Relaxed structures: Ti2Pt9Ge

One point defect at a time was put into Ti2Pt9Ge: Ti vacancy; Pt vacancy (site 1 of 4); Pt vacancy (site 3 of 4). The perfect cell has 24 atoms. Its lattice was held, and the atoms relaxed.

Ti2Pt9Ge (P4/mmm), relaxed in r2SCAN:
{"group": "P4/mmm", "cell": {"a": 3.92, "c": 11.815}, "sites": [["Ge", "1a", 0, 0, 0], ["Pt", "1c", 0.5, 0.5, 0], ["Pt", "2e", 0, 0.5, 0.5], ["Pt", "2h", 0.5, 0.5, 0.3348], ["Pt", "4i", 0, 0.5, 0.1717], ["Ti", "2g", 0, 0, 0.3332]]}

Ti2Pt9Ge (P4/mmm), relaxed in PBEsol:
{"group": "P4/mmm", "cell": {"a": 3.9, "c": 11.75}, "sites": [["Ge", "1a", 0, 0, 0], ["Pt", "1c", 0.5, 0.5, 0], ["Pt", "2e", 0, 0.5, 0.5], ["Pt", "2h", 0.5, 0.5, 0.3348], ["Pt", "4i", 0, 0.5, 0.1717], ["Ti", "2g", 0, 0, 0.3333]]}

A neutral Ti vacancy in Ti2Pt9Ge (P4/mmm), 24-atom cell, relaxed in r2SCAN:
{"group": "I4mm", "cell": {"a": 5.544, "c": 23.63}, "sites": [["Ge", "2a", 0, 0, 0.0058], ["Ge", "2a", 0, 0, 0.5138], ["Pt", "4b", 0, 0.5, 0.1672], ["Pt", "4b", 0, 0.5, 0.3314], ["Pt", "4b", 0, 0.5, 0.4978], ["Pt", "8c", 0.2488, 0.2488, 0.0865], ["Pt", "8c", 0.2495, 0.2495, 0.2488], ["Pt", "8c", 0.2499, 0.2499, 0.9126], ["Ti", "2a", 0, 0, 0.3332], ["Ti", "2a", 0, 0, 0.6675], ["Ti", "2a", 0, 0, 0.8285]]}

A neutral Ti vacancy in Ti2Pt9Ge (P4/mmm), 24-atom cell, relaxed in PBEsol:
{"group": "I4mm", "cell": {"a": 5.515, "c": 23.501}, "sites": [["Ge", "2a", 0, 0, 0.0042], ["Ge", "2a", 0, 0, 0.5114], ["Pt", "4b", 0, 0.5, 0.1672], ["Pt", "4b", 0, 0.5, 0.3316], ["Pt", "4b", 0, 0.5, 0.4985], ["Pt", "8c", 0.2489, 0.2489, 0.0865], ["Pt", "8c", 0.2495, 0.2495, 0.2489], ["Pt", "8c", 0.2499, 0.2499, 0.4132], ["Ti", "2a", 0, 0, 0.3327], ["Ti", "2a", 0, 0, 0.6671], ["Ti", "2a", 0, 0, 0.8287]]}

A neutral Pt vacancy (site 1 of 4) in Ti2Pt9Ge (P4/mmm), 24-atom cell, relaxed in r2SCAN:
{"group": "I4/mmm", "cell": {"a": 5.544, "c": 23.63}, "sites": [["Ge", "4c", 0, 0.5, 0], ["Pt", "2b", 0, 0, 0.5], ["Pt", "4e", 0, 0, 0.1651], ["Pt", "4e", 0, 0, 0.3324], ["Pt", "8f", 0.25, 0.25, 0.25], ["Pt", "16m", 0.25, 0.25, 0.4173], ["Ti", "8g", 0, 0.5, 0.1649]]}

A neutral Pt vacancy (site 1 of 4) in Ti2Pt9Ge (P4/mmm), 24-atom cell, relaxed in PBEsol:
{"group": "I4/mmm", "cell": {"a": 5.515, "c": 23.501}, "sites": [["Ge", "4c", 0, 0.5, 0], ["Pt", "2b", 0, 0, 0.5], ["Pt", "4e", 0, 0, 0.1653], ["Pt", "4e", 0, 0, 0.3325], ["Pt", "8f", 0.25, 0.25, 0.25], ["Pt", "16m", 0.25, 0.25, 0.4171], ["Ti", "8g", 0, 0.5, 0.1651]]}

A neutral Pt vacancy (site 3 of 4) in Ti2Pt9Ge (P4/mmm), 24-atom cell, relaxed in r2SCAN:
{"group": "I4mm", "cell": {"a": 5.544, "c": 23.63}, "sites": [["Ge", "4b", 0, 0.5, 0.0007], ["Pt", "2a", 0, 0, 0.0021], ["Pt", "2a", 0, 0, 0.3306], ["Pt", "2a", 0, 0, 0.4996], ["Pt", "2a", 0, 0, 0.6671], ["Pt", "2a", 0, 0, 0.8328], ["Pt", "8c", 0.2459, 0.2459, 0.0888], ["Pt", "8c", 0.248, 0.248, 0.2477], ["Pt", "8c", 0.2499, 0.2499, 0.9137], ["Ti", "4b", 0, 0.5, 0.1668], ["Ti", "4b", 0, 0.5, 0.3321]]}

A neutral Pt vacancy (site 3 of 4) in Ti2Pt9Ge (P4/mmm), 24-atom cell, relaxed in PBEsol:
{"group": "I4mm", "cell": {"a": 5.515, "c": 23.501}, "sites": [["Ge", "4b", 0, 0.5, 0.0011], ["Pt", "2a", 0, 0, 0.0019], ["Pt", "2a", 0, 0, 0.3307], ["Pt", "2a", 0, 0, 0.4997], ["Pt", "2a", 0, 0, 0.6671], ["Pt", "2a", 0, 0, 0.8327], ["Pt", "8c", 0.2461, 0.2461, 0.0886], ["Pt", "8c", 0.248, 0.248, 0.2478], ["Pt", "8c", 0.2499, 0.2499, 0.9137], ["Ti", "4b", 0, 0.5, 0.167], ["Ti", "4b", 0, 0.5, 0.3322]]}
